Relaxed structures: R-3m KPrTe2(10-14) on F-43m GaAs(110)

3 cells of KPrTe2(10-14) on 6 of GaAs(110), with [20-2-1] along [1-1-1]; the film is strained by +0.7% and −0.3% in the plane and +0.2% along its normal. The learned potential PET-MAD placed the film on the substrate, for up to three pairs of terminations. DFT then relaxed up to 6 Å on each side of the interface, with the rest of the substrate held and the rest of the film rigid, and the same atoms of each slab alone.

The interface (72 As, 72 Ga, 21 K, 21 Pr and 42 Te atoms), relaxed in r2SCAN+rVV10:
228
Lattice="7.9899 5.6497 0 -7.9899 11.2994 0 0 0 60.48" pbc="T T F"
As -0.008 1.229 7.432
As -4.003 6.878 7.432
As -0.008 6.878 7.432
As 3.987 6.878 7.432
As -4.003 12.528 7.432
As -0.008 12.528 7.432
Ga 1.99 2.421 8.101
Ga -2.005 8.071 8.101
Ga 1.99 8.071 8.101
Ga 5.985 8.071 8.101
Ga -2.005 13.72 8.101
Ga 1.99 13.72 8.101
Ga -0.001 0.015 9.585
Ga -3.996 5.665 9.585
Ga -0.001 5.665 9.585
Ga 3.994 5.665 9.585
Ga -3.996 11.314 9.585
Ga -0.001 11.314 9.585
As -2 4.246 9.685
As 1.995 4.246 9.685
As 5.99 4.246 9.685
As -5.995 9.896 9.685
As -2 9.896 9.685
As 1.995 9.896 9.685
As -0.001 1.387 11.651
Ga 1.997 2.811 11.683
As -3.996 7.037 11.651
As -0.001 7.037 11.651
As 3.994 7.037 11.651
Ga -1.998 8.46 11.683
Ga 1.997 8.46 11.683
Ga 5.992 8.46 11.683
As -3.996 12.687 11.651
As -0.001 12.687 11.651
Ga -1.998 14.11 11.683
Ga 1.997 14.11 11.683
Ga 0 0 13.665
As -1.998 4.237 13.665
As 1.998 4.237 13.665
As 5.992 4.237 13.665
Ga -3.995 5.65 13.665
Ga 0 5.65 13.665
Ga 3.995 5.65 13.665
As -5.992 9.887 13.665
As -1.997 9.887 13.665
As 1.997 9.887 13.665
Ga -3.995 11.299 13.665
Ga 0 11.299 13.665
As 0 1.412 15.662
Ga -1.997 2.825 15.662
Ga 1.998 2.825 15.662
As -3.995 7.062 15.662
As 0 7.062 15.662
As 3.995 7.062 15.662
Ga -5.992 8.475 15.662
Ga -1.998 8.475 15.662
Ga 1.998 8.475 15.662
As -3.995 12.712 15.662
As 0 12.712 15.662
Ga -1.998 14.124 15.662
Ga 0 0 17.66
As -1.998 4.237 17.66
As 1.998 4.237 17.66
As 5.992 4.237 17.66
Ga -3.995 5.65 17.66
Ga 0 5.65 17.66
Ga 3.995 5.65 17.66
As -5.992 9.887 17.66
As -1.997 9.887 17.66
As 1.997 9.887 17.66
Ga -3.995 11.299 17.66
Ga 0 11.299 17.66
As 0 1.412 19.657
Ga -1.997 2.825 19.657
Ga 1.998 2.825 19.657
As -3.995 7.062 19.657
As 0 7.062 19.657
As 3.995 7.062 19.657
Ga -5.992 8.475 19.657
Ga -1.998 8.475 19.657
Ga 1.998 8.475 19.657
As -3.995 12.712 19.657
As 0 12.712 19.657
Ga -1.998 14.124 19.657
Ga 0 0 21.655
As -1.998 4.237 21.655
As 1.998 4.237 21.655
As 5.992 4.237 21.655
Ga -3.995 5.65 21.655
Ga 0 5.65 21.655
Ga 3.995 5.65 21.655
As -5.992 9.887 21.655
As -1.997 9.887 21.655
As 1.997 9.887 21.655
Ga -3.995 11.299 21.655
Ga 0 11.299 21.655
As 0 1.412 23.652
Ga -1.997 2.825 23.652
Ga 1.998 2.825 23.652
As -3.995 7.062 23.652
As 0 7.062 23.652
As 3.995 7.062 23.652
Ga -5.992 8.475 23.652
Ga -1.998 8.475 23.652
Ga 1.998 8.475 23.652
As -3.995 12.712 23.652
As 0 12.712 23.652
Ga -1.998 14.124 23.652
As 1.989 4.234 25.648
Ga -0.005 5.648 25.61
Ga 4.001 5.636 25.633
As -2.02 9.897 25.646
As 2.013 9.906 25.647
Ga -4.012 11.309 25.65
Ga -0.006 11.296 25.646
As -1.986 15.527 25.643
Ga 0.028 16.903 25.632
As -2.01 4.24 25.65
Ga -3.996 5.692 25.707
As -5.974 9.834 25.701
As -0.033 7.222 27.507
As 0.022 1.338 27.643
Ga -1.904 2.795 27.627
Ga 1.985 2.783 27.627
As 4.014 7.089 27.644
As -3.999 12.7 27.639
Ga -2.031 14.129 27.65
Ga 2.029 8.539 27.673
Ga -2.097 8.567 27.702
As -0.014 12.7 27.681
As -3.99 7.031 27.808
Ga 1.998 14.093 27.772
Ga 0.008 5.37 28.944
Ga 3.966 5.234 29.196
Ga 0.02 10.858 29.258
As -5.954 10.122 29.618
As -1.838 4.061 29.714
As 1.887 4.125 29.729
Ga 7.804 5.595 29.662
Ga 4.099 11.025 29.681
As 2.055 9.678 29.84
As -2.083 9.835 29.773
As -2.056 15.328 29.784
Ga -3.857 11.67 29.901
Te -5.721 8.971 31.982
Te -0.324 1.243 32.091
Pr -0.001 4.479 32.383
K 3.985 7.574 32.352
Te -3.278 5.512 32.47
Pr -2.461 8.534 32.571
Pr -5.141 12.286 32.617
Te 0.508 7.597 32.715
K 1.314 11.107 32.728
K -1.287 14.937 32.846
Te 3.209 4.091 32.95
Te -2.02 11.659 32.962
Te -0.116 4.483 35.67
Te -2.724 8.341 35.778
Te -5.388 12.048 35.809
K 7.08 6.755 35.92
Pr 3.054 3.954 36.037
Pr 0.433 7.671 35.957
K 4.423 10.564 35.98
Pr -2.239 11.491 36.043
K 1.766 14.294 35.988
Te 3.58 7.135 36.099
Te 0.944 10.854 36.148
Te -1.737 14.679 36.191
Te 3.065 3.931 39.206
Te 0.401 7.697 39.206
Te -2.262 11.464 39.206
K -0.419 4.271 39.342
Pr 3.574 7.099 39.342
K -3.083 8.037 39.342
Pr 0.91 10.866 39.342
K -5.746 11.804 39.342
Pr -1.753 14.632 39.342
Te 6.744 6.497 39.48
Te 4.081 10.263 39.48
Te 1.418 14.03 39.48
Te 3.543 7.094 42.558
Te 0.88 10.86 42.558
Te -1.784 14.627 42.558
K 2.722 3.667 42.695
Pr 6.715 6.496 42.695
K 0.059 7.434 42.695
Pr 4.052 10.262 42.695
K -2.604 11.2 42.695
Pr 1.389 14.029 42.695
Te -0.767 4.01 42.833
Te -3.43 7.776 42.833
Te -6.094 11.543 42.833
Te 6.685 6.491 45.911
Te 4.021 10.257 45.911
Te 1.358 14.024 45.911
Pr -0.796 4.009 46.047
K 3.2 6.83 46.047
Pr -3.46 7.776 46.047
K 0.537 10.597 46.047
Pr -6.123 11.542 46.047
K -2.126 14.364 46.047
Te 2.374 3.407 46.185
Te -0.289 7.173 46.185
Te -2.952 10.94 46.185
Te -0.76 4.021 49.303
Te -3.424 7.788 49.303
Te -6.087 11.554 49.303
Pr 2.393 3.429 49.436
K 6.413 6.27 49.443
Pr -0.27 7.195 49.436
K 3.749 10.036 49.443
Pr -2.933 10.962 49.436
K 1.086 13.803 49.443
Te 2.92 6.623 49.46
Te 0.256 10.39 49.46
Te -2.407 14.156 49.46
Pr 3.036 6.706 52.587
Pr 0.373 10.472 52.587
Pr -2.29 14.239 52.587
Te 2.503 3.506 52.668
Te -0.16 7.272 52.668
Te -2.823 11.039 52.668
K -1.06 3.809 52.819
K -3.724 7.576 52.819
K -6.387 11.342 52.819
Te 6.079 6.035 52.979
Te 3.416 9.801 52.979
Te 0.753 13.568 52.979

The strained slab of R-3m KPrTe2(10-14) alone (21 K, 21 Pr and 42 Te atoms), relaxed in r2SCAN+rVV10:
84
Lattice="7.9899 5.6497 0 -7.9899 11.2994 0 0 0 33.6" pbc="T T F"
Te -0.499 1.42 6.557
Te -3.162 5.187 6.557
Te -5.825 8.953 6.557
K 3.955 7.395 6.653
K 1.292 11.161 6.653
K -1.372 14.928 6.653
Te 3.051 3.93 6.868
Te 0.387 7.697 6.868
Te -2.276 11.463 6.868
Pr -0.127 4.508 6.997
Pr -2.79 8.275 6.997
Pr -5.454 12.041 6.997
Pr 3.181 4.021 10.076
Te -0.008 4.592 10.069
K 7.127 6.811 10.064
Pr 0.518 7.788 10.076
Te -2.671 8.358 10.069
K 4.464 10.577 10.064
Pr -2.146 11.554 10.076
Te -5.334 12.125 10.069
K 1.8 14.344 10.064
Te 3.65 7.177 10.213
Te 0.986 10.944 10.213
Te -1.677 14.71 10.213
Te 3.165 4.019 13.311
Te 0.501 7.785 13.311
Te -2.162 11.551 13.311
K -0.32 4.359 13.447
Pr 3.674 7.187 13.447
K -2.983 8.125 13.447
Pr 1.01 10.953 13.447
K -5.646 11.891 13.447
Pr -1.653 14.72 13.447
Te 6.844 6.584 13.585
Te 4.181 10.351 13.585
Te 1.518 14.117 13.585
Te 3.643 7.182 16.663
Te 0.98 10.948 16.663
Te -1.684 14.714 16.663
K 2.822 3.755 16.799
Pr 6.815 6.584 16.8
K 0.159 7.521 16.799
Pr 4.152 10.35 16.8
K -2.505 11.288 16.799
Pr 1.489 14.117 16.8
Te -0.667 4.098 16.937
Te -3.331 7.864 16.937
Te -5.994 11.631 16.937
Te 6.785 6.578 20.016
Te 4.121 10.345 20.016
Te 1.458 14.111 20.016
Pr -0.696 4.097 20.152
K 3.3 6.918 20.152
Pr -3.36 7.863 20.152
K 0.637 10.685 20.152
Pr -6.023 11.63 20.152
K -2.026 14.451 20.152
Te 2.474 3.494 20.29
Te -0.189 7.261 20.29
Te -2.852 11.027 20.29
Te -0.66 4.109 23.408
Te -3.324 7.875 23.408
Te -5.987 11.642 23.408
Pr 2.493 3.516 23.541
K 6.512 6.358 23.548
Pr -0.17 7.283 23.541
K 3.849 10.124 23.548
Pr -2.834 11.049 23.541
K 1.186 13.89 23.548
Te 3.02 6.711 23.565
Te 0.356 10.477 23.565
Te -2.307 14.244 23.565
Pr 3.136 6.793 26.691
Pr 0.473 10.56 26.691
Pr -2.19 14.326 26.691
Te 2.603 3.593 26.773
Te -0.06 7.36 26.773
Te -2.723 11.126 26.773
K -0.96 3.897 26.923
K -3.624 7.664 26.923
K -6.287 11.43 26.923
Te 6.179 6.122 27.084
Te 3.516 9.889 27.084
Te 0.853 13.655 27.084
